Relaxed point defects in BeSi2CN2 (Cmc21)

Each is one defect in a periodic cell, named by the atoms that it adds and removes. Nearby atoms may have rearranged, and its site needn't be the most stable one. Unless it was free, the lattice is the bulk crystal's, which may come from another functional.

V in place of one Be atom (Be19C20N40Si40V, charge -1, atomic moments summing to 2.9 μB), loosely relaxed in r2SCAN:
120
Lattice="0 0 9.607 -7.3677 -7.6062 0 7.3677 -7.6062 0" pbc="T T T"
V 0.017 -15.158 0.028
Si -2.955 -10.064 0.029
Si 0.001 -10.083 0.028
Si 2.954 -10.067 0.029
Be -4.396 -7.591 0.013
Be -1.464 -7.603 0.01
Be 1.464 -7.604 0.01
Be 4.395 -7.594 0.01
Si -1.479 -2.489 0.027
Si 1.482 -2.495 0.027
C -1.476 -12.706 1.785
C 1.475 -12.704 1.788
N -2.953 -10.106 1.794
N 0 -10.107 1.794
N 2.954 -10.106 1.794
N -1.47 -7.631 1.847
N 1.47 -7.631 1.847
C -2.947 -5.124 1.772
C 0 -5.124 1.766
C 2.947 -5.126 1.772
N -1.479 -2.52 1.797
N 1.48 -2.521 1.797
N -4.407 -7.633 1.858
N 4.409 -7.632 1.858
N -0.002 -0.043 2.077
Si -2.951 -11.787 2.359
Si 0 -11.787 2.366
Si 2.95 -11.786 2.36
Be -4.42 -9.282 2.398
Be -1.474 -9.284 2.394
Be 1.475 -9.285 2.394
Be 4.421 -9.282 2.397
Si 0 -6.851 2.443
Si 2.943 -6.851 2.448
Si -2.943 -6.85 2.448
Si -1.475 -4.198 2.356
Si 1.475 -4.199 2.356
Be -0.001 -1.698 2.426
Si -5.885 -6.838 2.451
Si 5.885 -6.838 2.456
C -2.958 -11.821 4.205
C 0 -11.826 4.213
C 2.958 -11.821 4.206
N -4.423 -9.27 4.173
N -1.474 -9.269 4.175
N 1.474 -9.27 4.175
N 4.423 -9.27 4.173
N -2.937 -6.792 4.228
N 0 -6.797 4.225
N 2.937 -6.793 4.228
C -1.472 -4.234 4.199
C 1.472 -4.234 4.199
N 0 -1.683 4.203
N -5.872 -6.782 4.253
N 5.872 -6.781 4.255
Si -2.951 -10.056 4.74
Si 0 -10.059 4.743
Si 2.951 -10.056 4.741
Si -1.476 -2.467 4.732
Si 1.477 -2.468 4.731
Si -1.484 -12.73 4.831
Si 1.483 -12.731 4.831
Be -4.413 -7.606 4.815
Be -1.471 -7.614 4.817
Be 1.472 -7.615 4.817
Be 4.412 -7.607 4.818
Si -2.944 -5.136 4.83
Si 0 -5.14 4.827
Si 2.944 -5.136 4.83
Be 0.002 0 4.804
N -1.488 -12.688 6.583
N 1.486 -12.689 6.583
C -2.949 -10.09 6.58
C 0 -10.094 6.584
C 2.949 -10.09 6.581
N -4.401 -7.578 6.623
N -1.468 -7.582 6.647
N 1.468 -7.582 6.647
N 4.402 -7.578 6.624
N -2.944 -5.101 6.59
N 0 -5.102 6.588
N 2.944 -5.101 6.59
C -1.479 -2.506 6.56
C 1.48 -2.507 6.559
N 0.001 -15.196 6.721
Be -0.002 -13.479 7.167
Si -1.479 -11.018 7.179
Si 1.478 -11.019 7.18
Si -5.848 -8.392 7.224
Si 5.851 -8.391 7.227
Be -4.419 -5.93 7.193
Be -1.472 -5.93 7.197
Be 1.472 -5.931 7.197
Be 4.419 -5.93 7.192
Si -2.949 -3.425 7.172
Si 0 -3.42 7.155
Si 2.95 -3.426 7.171
Si -2.94 -8.36 7.255
Si 0 -8.365 7.255
Si 2.94 -8.36 7.255
N -0.007 -13.285 8.859
N -5.669 -8.53 8.949
C -1.495 -10.966 9.022
C 1.494 -10.971 9.024
N 5.679 -8.521 8.952
N -2.914 -8.406 9.033
N 0.001 -8.419 9.033
N 2.916 -8.407 9.034
N -4.409 -5.946 8.962
N -1.47 -5.949 8.973
N 1.47 -5.949 8.973
N 4.41 -5.948 8.963
C -2.954 -3.41 9.018
C 0 -3.391 8.998
C 2.956 -3.413 9.017
Si -1.492 -12.752 9.549
Si -2.95 -5.165 9.537
Si 0 -5.157 9.532
Si 2.95 -5.167 9.537
Si 1.485 -12.763 9.552

V in place of one Be atom (Be19C20N40Si40V, charge -3, atomic moments summing to 2.8 μB), relaxed in r2SCAN:
120
Lattice="0 0 9.607 -7.3677 -7.6062 0 7.3677 -7.6062 0" pbc="T T T"
Si -2.985 -10.075 0.026
Si 0 -10.095 0.027
Si 2.985 -10.075 0.026
Be -1.473 -7.608 0.006
Be 1.473 -7.608 0.006
Si -1.291 -2.351 0.086
Si 1.291 -2.351 0.086
V 0.001 -0.059 0.166
C -1.475 -12.698 1.788
C 1.475 -12.698 1.788
N -2.946 -10.106 1.797
N 0 -10.108 1.795
N 2.947 -10.106 1.796
N -1.466 -7.638 1.849
N 1.467 -7.638 1.849
C -2.952 -5.134 1.773
C 0 -5.122 1.765
C 2.953 -5.134 1.774
N -4.396 -7.645 1.86
N 4.397 -7.645 1.86
N -1.512 -2.539 1.857
N 1.513 -2.539 1.857
N 0 -0.031 2.178
Si -2.95 -11.786 2.358
Si 0 -11.791 2.367
Si 2.951 -11.786 2.357
Be -4.42 -9.297 2.404
Be -1.476 -9.293 2.389
Be 1.476 -9.293 2.389
Be 4.42 -9.297 2.404
Si -2.943 -6.855 2.442
Si 2.943 -6.855 2.442
Si -5.877 -6.836 2.435
Si 0 -6.849 2.435
Si 5.877 -6.836 2.436
Si -1.486 -4.204 2.358
Si 1.487 -4.204 2.359
Be 0 -1.7 2.359
C -2.961 -11.824 4.207
C 0 -11.836 4.216
C 2.962 -11.824 4.207
N -4.419 -9.273 4.18
N -1.474 -9.279 4.181
N 1.475 -9.279 4.181
N 4.419 -9.273 4.18
N -2.926 -6.793 4.226
N 0 -6.81 4.218
N 2.927 -6.793 4.226
C -1.469 -4.25 4.201
C 1.47 -4.25 4.201
N 0 -1.697 4.202
N -5.848 -6.778 4.251
N 5.848 -6.778 4.251
Si 0 -10.071 4.748
Si 2.958 -10.063 4.75
Si -1.467 -2.474 4.721
Si 1.468 -2.474 4.721
Si -1.489 -12.74 4.831
Si 1.49 -12.74 4.831
Si -2.958 -10.062 4.75
Be -4.406 -7.6 4.814
Be -1.47 -7.619 4.813
Be 1.471 -7.619 4.813
Be 4.406 -7.6 4.814
Si 0.001 -5.151 4.823
Si -2.938 -5.135 4.839
Si 2.939 -5.135 4.839
Be 0 -0.008 4.773
C -1.474 -2.503 6.543
C 1.474 -2.503 6.543
N 0 -15.185 6.631
N -1.493 -12.689 6.582
N 1.493 -12.689 6.582
C -2.953 -10.094 6.589
C 0 -10.101 6.588
C 2.953 -10.094 6.589
N -4.389 -7.563 6.596
N -1.466 -7.587 6.647
N 1.467 -7.587 6.647
N 4.389 -7.563 6.596
N -2.935 -5.09 6.601
N 0 -5.118 6.575
N 2.936 -5.09 6.601
Si 0 -3.426 7.146
Be 0 -13.5 7.172
Si -1.482 -11.026 7.188
Si 1.483 -11.026 7.188
Si -5.862 -8.373 7.186
Si 5.862 -8.373 7.187
Be -4.406 -5.922 7.194
Be -1.469 -5.929 7.202
Be 1.469 -5.929 7.202
Be 4.406 -5.922 7.194
Si -2.926 -3.404 7.205
Si 2.927 -3.404 7.205
Si -2.947 -8.362 7.254
Si 0 -8.371 7.257
Si 2.948 -8.362 7.254
N 0 -13.355 8.846
N -5.647 -8.462 8.874
N 5.647 -8.462 8.875
C 0 -3.454 8.948
C -1.499 -10.98 9.028
C 1.499 -10.98 9.028
N -2.905 -8.411 9.029
N 0 -8.426 9.032
N 2.906 -8.411 9.029
N -1.474 -5.962 8.978
N 1.474 -5.962 8.978
N -4.393 -5.926 8.959
N 4.393 -5.926 8.959
C -2.895 -3.363 9.046
C 2.895 -3.363 9.047
Si -1.477 -12.789 9.55
Si 1.477 -12.789 9.55
Si 0 -5.159 9.52
Si -2.934 -5.126 9.538
Si 2.935 -5.126 9.538
Be -4.405 -7.583 9.592
Be 4.405 -7.583 9.592

V in place of one Be atom (Be19C20N40Si40V, charge -2, atomic moments summing to 3.3 μB), loosely relaxed in r2SCAN:
120
Lattice="0 0 9.607 -7.3677 -7.6062 0 7.3677 -7.6062 0" pbc="T T T"
Si -2.961 -10.068 0.028
Si 0 -10.093 0.028
Si 2.96 -10.068 0.028
Be -4.398 -7.59 0.006
Be -1.464 -7.605 0.009
Be 1.464 -7.606 0.009
Be 4.398 -7.591 0.006
Si -1.436 -2.444 0.041
Si 1.436 -2.444 0.041
V 0.001 -0.013 0.127
C -1.475 -12.698 1.789
C 1.476 -12.697 1.79
N -2.951 -10.104 1.793
N 0 -10.105 1.793
N 2.952 -10.104 1.793
N -1.466 -7.632 1.847
N 1.467 -7.632 1.847
C -2.948 -5.125 1.772
C 0 -5.122 1.767
C 2.949 -5.125 1.773
N -1.49 -2.524 1.814
N 1.49 -2.524 1.814
N -4.396 -7.635 1.857
N 4.396 -7.636 1.857
N 0 -0.047 2.14
Si -2.947 -11.785 2.361
Si 0 -11.786 2.366
Si 2.948 -11.786 2.361
Be -4.419 -9.283 2.399
Be -1.474 -9.287 2.393
Be 1.475 -9.287 2.393
Be 4.42 -9.283 2.399
Si -5.881 -6.837 2.436
Si -2.941 -6.85 2.447
Si 0 -6.849 2.441
Si 2.941 -6.85 2.447
Si 5.881 -6.838 2.436
Si -1.477 -4.197 2.357
Si 1.478 -4.198 2.357
Be 0 -1.703 2.416
C -2.96 -11.821 4.207
C 0 -11.832 4.215
C 2.961 -11.821 4.208
N -4.422 -9.27 4.175
N -1.473 -9.272 4.177
N 1.474 -9.272 4.177
N 4.423 -9.27 4.175
N -5.862 -6.778 4.243
N -2.931 -6.791 4.228
N 0.001 -6.8 4.225
N 2.932 -6.791 4.228
N 5.863 -6.778 4.243
C -1.47 -4.236 4.201
C 1.472 -4.237 4.2
N 0 -1.69 4.202
Si -2.953 -10.057 4.743
Si 0 -10.066 4.745
Si 2.954 -10.057 4.743
Si -1.472 -2.468 4.732
Si 1.473 -2.468 4.732
Si -1.487 -12.736 4.829
Si 1.487 -12.736 4.828
Be -4.411 -7.601 4.814
Be -1.47 -7.615 4.817
Be 1.471 -7.615 4.817
Be 4.412 -7.601 4.814
Si -2.941 -5.135 4.834
Si 0.001 -5.141 4.827
Si 2.942 -5.135 4.834
Be 0 -0.002 4.783
N -1.492 -12.688 6.58
N 1.492 -12.689 6.579
C -2.952 -10.091 6.583
C 0 -10.099 6.585
C 2.952 -10.091 6.584
N -4.397 -7.568 6.609
N -1.467 -7.583 6.647
N 1.467 -7.584 6.648
N 4.397 -7.568 6.61
N -2.939 -5.096 6.595
N 0.001 -5.107 6.586
N 2.94 -5.095 6.595
C -1.474 -2.504 6.556
C 1.475 -2.504 6.556
N 0 -15.193 6.661
Be 0 -13.494 7.159
Si -1.48 -11.024 7.184
Si 1.48 -11.024 7.184
Si -5.858 -8.379 7.212
Si 5.859 -8.379 7.212
Be -4.414 -5.926 7.19
Be -1.47 -5.93 7.2
Be 1.471 -5.93 7.2
Be 4.414 -5.926 7.19
Si -2.939 -3.415 7.183
Si 0 -3.42 7.153
Si 2.94 -3.415 7.183
Si -2.947 -8.359 7.255
Si 0 -8.369 7.256
Si 2.947 -8.36 7.255
N 0 -13.328 8.838
N -5.653 -8.506 8.918
N 5.653 -8.506 8.918
C -1.496 -10.982 9.026
C 1.496 -10.983 9.027
N -2.91 -8.406 9.033
N 0 -8.424 9.033
N 2.91 -8.407 9.032
N -1.471 -5.951 8.975
N 1.471 -5.951 8.975
N -4.402 -5.939 8.961
N 4.402 -5.939 8.961
C -2.932 -3.393 9.029
C 0 -3.403 8.987
C 2.932 -3.393 9.03
Si -2.946 -5.153 9.537
Si 0 -5.154 9.53
Si 2.946 -5.153 9.538
Si -1.474 -12.786 9.553
Si 1.474 -12.787 9.553

V in place of one Be atom (Be19C20N40Si40V, atomic moments summing to 2.4 μB), loosely relaxed in r2SCAN:
120
Lattice="0 0 9.607 -7.3677 -7.6062 0 7.3677 -7.6062 0" pbc="T T T"
Si -2.96 -10.06 0.031
Si 0.001 -10.061 0.034
Si 2.961 -10.061 0.031
Be -4.368 -7.598 0.012
Be -1.463 -7.597 0.014
Be 1.464 -7.597 0.014
Be 4.367 -7.599 0.013
Si -1.476 -2.506 0.032
Si 1.477 -2.503 0.032
C -1.475 -12.721 1.779
C 1.476 -12.721 1.779
N -2.952 -10.11 1.794
N 0 -10.11 1.796
N 2.952 -10.111 1.795
N -1.473 -7.633 1.848
N 1.474 -7.633 1.848
C -2.949 -5.128 1.772
C 0 -5.127 1.767
C 2.95 -5.128 1.773
N -1.479 -2.523 1.798
N 1.479 -2.523 1.797
N -4.422 -7.629 1.854
N 4.422 -7.629 1.855
N -0.001 -0.022 2.007
Si -2.953 -11.79 2.362
Si 0 -11.789 2.364
Si 2.954 -11.791 2.363
Be -4.423 -9.286 2.398
Be -1.476 -9.283 2.397
Be 1.476 -9.283 2.398
Be 4.424 -9.286 2.398
Si 0 -6.854 2.445
Si -1.475 -4.203 2.358
Si 1.475 -4.202 2.358
Be 0 -1.695 2.405
Si -2.944 -6.852 2.45
Si 2.944 -6.852 2.45
Si -5.881 -6.839 2.487
Si 5.88 -6.839 2.489
C -2.952 -11.823 4.208
C 0 -11.825 4.21
C 2.952 -11.823 4.208
N -4.422 -9.268 4.17
N -1.474 -9.268 4.174
N 1.475 -9.268 4.174
N 4.423 -9.268 4.171
N -2.942 -6.794 4.228
N 0.001 -6.797 4.225
N 2.943 -6.793 4.228
C -1.472 -4.235 4.201
C 1.474 -4.235 4.2
N 0 -1.674 4.192
N -5.883 -6.782 4.264
N 5.883 -6.781 4.265
Si -2.949 -10.054 4.738
Si 0 -10.054 4.74
Si 2.95 -10.054 4.739
Si -1.476 -2.467 4.725
Si 1.477 -2.467 4.725
Si -1.479 -12.725 4.842
Si 1.48 -12.725 4.841
Be -4.407 -7.611 4.819
Be -1.471 -7.614 4.815
Be 1.472 -7.614 4.816
Be 4.407 -7.611 4.819
Si -2.946 -5.137 4.833
Si 0.001 -5.142 4.829
Si 2.947 -5.137 4.833
Be 0 -0.007 4.806
N -1.479 -12.688 6.596
N 1.48 -12.688 6.595
C -2.95 -10.088 6.579
C 0.001 -10.087 6.581
C 2.95 -10.089 6.579
N -4.403 -7.577 6.628
N -1.469 -7.578 6.647
N 1.469 -7.578 6.647
N 4.403 -7.577 6.628
N -2.949 -5.102 6.594
N 0.001 -5.102 6.589
N 2.95 -5.102 6.594
C -1.479 -2.511 6.555
C 1.48 -2.51 6.555
N 0 -15.197 6.741
Be 0.001 -13.482 7.179
Si -1.476 -11.009 7.17
Si 1.476 -11.009 7.17
Si -5.845 -8.401 7.212
Si -2.937 -8.359 7.249
Si 2.937 -8.359 7.249
Si 5.846 -8.402 7.212
Be -4.422 -5.929 7.196
Be -1.473 -5.929 7.197
Be 1.474 -5.929 7.197
Be 4.423 -5.929 7.197
Si -2.951 -3.427 7.169
Si 0.001 -3.423 7.155
Si 2.952 -3.426 7.169
Si 0 -8.358 7.252
N 0.001 -13.324 8.908
C -1.489 -10.945 9.016
C 1.49 -10.945 9.016
N -5.682 -8.528 8.954
N 5.681 -8.531 8.954
N -2.92 -8.405 9.031
N 0 -8.409 9.033
N 2.921 -8.406 9.031
N -4.43 -5.946 8.976
N -1.474 -5.949 8.973
N 1.475 -5.95 8.973
N 4.431 -5.946 8.977
C -2.958 -3.414 9.017
C 0.001 -3.399 8.997
C 2.959 -3.413 9.017
Si -1.497 -12.696 9.544
Si 1.498 -12.698 9.544
Si -2.95 -5.168 9.539
Si 0.001 -5.164 9.533
Si 2.95 -5.167 9.54
V -0.004 -0.025 9.542

V in place of one Be atom (Be39C40N80Si80V, charge +3), loosely relaxed in r2SCAN:
240
Lattice="-7.3677 -7.6062 9.607 -7.3677 7.6062 9.607 -7.3677 -7.6062 -9.607" pbc="T T T"
N -7.368 -7.606 -7.763
Si -8.918 -6.806 -7.117
N -10.314 -9.264 -5.442
N -8.842 -6.787 -5.374
Be -10.328 -7.622 -4.777
Si -8.841 -5.119 -4.763
Si -5.894 -5.119 -4.763
C -11.786 -10.091 -3.035
N -10.314 -7.581 -2.961
N -7.368 -7.581 -2.965
N -11.788 -5.099 -3.015
N -8.841 -5.095 -3.01
N -5.894 -5.095 -3.01
C -10.312 -2.484 -3.032
C -7.368 -2.484 -3.033
C -4.423 -2.484 -3.032
Si -11.775 -3.427 -2.456
Si -11.788 -8.362 -2.36
Si -8.841 -8.364 -2.357
Be -10.312 -5.934 -2.411
Be -7.368 -5.932 -2.407
Si -8.837 -3.415 -2.443
Si -5.899 -3.415 -2.443
C -13.261 -10.973 -0.607
N -11.787 -8.416 -0.578
N -8.84 -8.419 -0.578
N -13.258 -5.952 -0.638
N -10.31 -5.949 -0.638
N -7.367 -5.948 -0.636
C -11.773 -3.397 -0.607
C -8.839 -3.386 -0.598
C -5.896 -3.386 -0.598
N -13.245 -0.861 -0.597
N -1.49 -0.861 -0.597
N -10.32 -0.814 -0.574
N -7.368 -0.815 -0.576
N -4.415 -0.815 -0.574
Si -11.78 -5.178 -0.07
Si -8.837 -5.158 -0.071
Si -5.898 -5.157 -0.071
Si -13.174 -12.692 -0.041
Si -14.735 -10.061 0.031
Si -11.774 -10.062 0.029
Be -13.259 -7.604 0.013
Be -10.308 -7.601 0.011
Be -7.367 -7.599 0.008
Si -10.302 -2.478 0.034
Si -7.368 -2.473 0.03
Si -4.434 -2.478 0.034
Be -8.824 0.01 0.014
Be -5.911 0.009 0.014
Si -13.247 -2.584 0.052
C -13.256 -12.716 1.779
N -14.735 -10.115 1.787
N -11.787 -10.111 1.788
N -13.261 -7.635 1.845
N -10.313 -7.633 1.845
C -14.735 -5.128 1.77
C -11.785 -5.124 1.768
C -8.841 -5.12 1.769
C -5.894 -5.12 1.769
N -13.269 -2.521 1.794
N -10.32 -2.511 1.791
N -7.368 -2.511 1.791
N -4.415 -2.511 1.791
N -11.775 -0.021 1.841
N -8.837 -0.029 1.844
N -5.898 -0.029 1.844
N -2.96 -0.021 1.841
Si -14.735 -11.778 2.37
Si -11.768 -11.777 2.37
Be -16.212 -9.277 2.396
Be -13.258 -9.277 2.396
Be -10.309 -9.279 2.389
Si -14.735 -6.858 2.449
Si -11.787 -6.853 2.444
Si -8.84 -6.848 2.436
Si -16.213 -4.22 2.374
Si -13.258 -4.22 2.374
Si -10.312 -4.195 2.359
Si -7.367 -4.191 2.356
Si -4.423 -4.195 2.359
Be -14.736 -1.773 2.427
Be -11.772 -1.685 2.404
Be -8.836 -1.68 2.396
Be -5.899 -1.68 2.396
Be -2.964 -1.685 2.404
Si -7.368 0.758 2.448
Si -13.185 0.8 2.49
Si -10.286 0.765 2.458
Si -4.449 0.765 2.458
C -17.683 -11.824 4.209
C -14.735 -11.825 4.207
C -11.787 -11.824 4.209
N -16.209 -9.264 4.168
N -13.262 -9.264 4.168
N -10.315 -9.265 4.168
N -17.683 -6.792 4.226
N -14.735 -6.793 4.229
N -11.787 -6.792 4.226
N -8.84 -6.792 4.226
C -16.208 -4.224 4.21
C -13.263 -4.224 4.21
C -10.318 -4.22 4.205
C -7.367 -4.22 4.204
C -4.417 -4.22 4.205
N -14.735 -1.658 4.154
N -11.789 -1.658 4.165
N -8.842 -1.66 4.168
N -5.893 -1.66 4.168
N -13.261 0.819 4.233
N -10.315 0.814 4.23
N -7.368 0.811 4.227
N -4.42 0.814 4.23
Si -17.679 -10.051 4.733
Si -11.791 -10.051 4.733
Si -14.735 -10.049 4.736
Si -16.215 -2.454 4.738
Si -13.256 -2.454 4.738
Si -10.313 -2.45 4.732
Si -4.422 -2.45 4.732
Si -7.368 -2.448 4.729
Be -16.208 -7.61 4.812
Be -13.263 -7.61 4.812
Be -10.322 -7.607 4.784
Be -7.368 -7.607 4.757
Si -17.683 -5.135 4.833
Si -14.735 -5.138 4.838
Si -11.788 -5.135 4.833
Si -8.844 -5.128 4.815
Si -5.891 -5.128 4.815
Be -14.735 -0.013 4.83
Be -11.775 -0.016 4.83
Be -8.837 -0.012 4.818
Be -5.898 -0.012 4.818
Si -10.314 2.472 4.832
Si -7.368 2.466 4.825
Si -4.421 2.472 4.832
N -19.148 -7.574 6.648
N -10.323 -7.575 6.648
N -17.687 -5.097 6.597
N -14.735 -5.097 6.597
N -11.784 -5.097 6.597
N -8.836 -5.098 6.593
N -5.9 -5.098 6.593
C -16.207 -2.484 6.572
C -13.264 -2.484 6.572
C -10.317 -2.484 6.572
C -7.368 -2.483 6.572
N -11.789 0.025 6.646
N -8.842 0.025 6.648
N -5.893 0.025 6.648
N -10.314 2.507 6.592
N -7.368 2.505 6.589
C -8.843 5.105 6.566
C -5.892 5.105 6.566
N -16.208 -7.577 6.651
N -13.263 -7.577 6.651
N -7.368 -7.573 6.677
Si -8.867 -8.38 7.139
Be -7.368 -5.888 7.087
Si -8.843 -3.405 7.148
Si -5.892 -3.405 7.148
Si -7.368 4.172 7.147
Si -17.667 -8.367 7.244
Si -14.735 -8.363 7.249
Si -11.804 -8.367 7.244
Be -19.147 -5.916 7.187
Be -16.206 -5.926 7.196
Be -13.265 -5.926 7.196
Be -10.323 -5.916 7.187
Si -17.68 -3.413 7.158
Si -14.735 -3.416 7.162
Si -11.791 -3.413 7.158
Si -13.262 -0.758 7.25
Si -10.315 -0.756 7.247
Si -7.368 -0.754 7.246
Be -11.791 1.672 7.196
Be -8.843 1.669 7.193
Be -5.892 1.669 7.193
Si -10.328 4.179 7.151
N -19.142 -5.948 8.981
N -16.204 -5.948 8.974
N -13.266 -5.948 8.974
N -10.329 -5.948 8.981
N -7.367 -5.886 8.987
C -17.681 -3.38 9.006
C -14.735 -3.385 9.007
C -11.79 -3.38 9.006
C -8.842 -3.367 9
N -13.262 -0.813 9.029
N -10.316 -0.81 9.029
N -7.367 -0.811 9.029
N -11.792 1.657 8.969
N -8.844 1.655 8.969
C -10.33 4.209 9
C -7.368 4.2 8.999
Si -14.735 -5.151 9.538
Si -17.653 -5.139 9.541
Si -11.818 -5.139 9.541
Si -10.323 2.428 9.537
Si -7.368 2.415 9.539
V -7.368 -7.603 9.593
Si -8.929 -5.086 9.566
Si -16.203 -2.467 9.633
Si -13.268 -2.467 9.633
Si -10.329 -2.456 9.636
Be -11.795 0.005 9.618
Be -8.844 0.002 9.62
Be -19.035 -7.552 9.664
Be -10.436 -7.552 9.664
Si -8.856 5.022 9.659
C -17.678 -5.118 11.379
C -14.735 -5.122 11.377
C -11.792 -5.118 11.379
C -8.847 -5.109 11.386
N -16.208 -2.508 11.396
N -13.263 -2.508 11.396
N -10.316 -2.505 11.395
C -10.317 2.482 11.375
N -8.834 5.085 11.402
N -14.735 -0.028 11.453
N -11.789 -0.027 11.452
N -8.842 -0.028 11.453
Si -16.202 -4.186 11.964
Si -13.269 -4.186 11.964
Si -10.335 -4.171 11.977
Be -14.735 -1.675 11.991
Be -11.794 -1.672 11.997
Si -13.262 0.759 12.043
Si -10.316 0.753 12.051
C -16.208 -4.225 13.811
C -13.262 -4.225 13.811
N -14.735 -1.659 13.777
N -11.788 -1.658 13.775
N -13.263 0.814 13.833
Si -16.212 -2.458 14.318
Si -13.259 -2.458 14.318
Be -11.781 -0.001 14.391
Si -13.236 -0.774 16.746
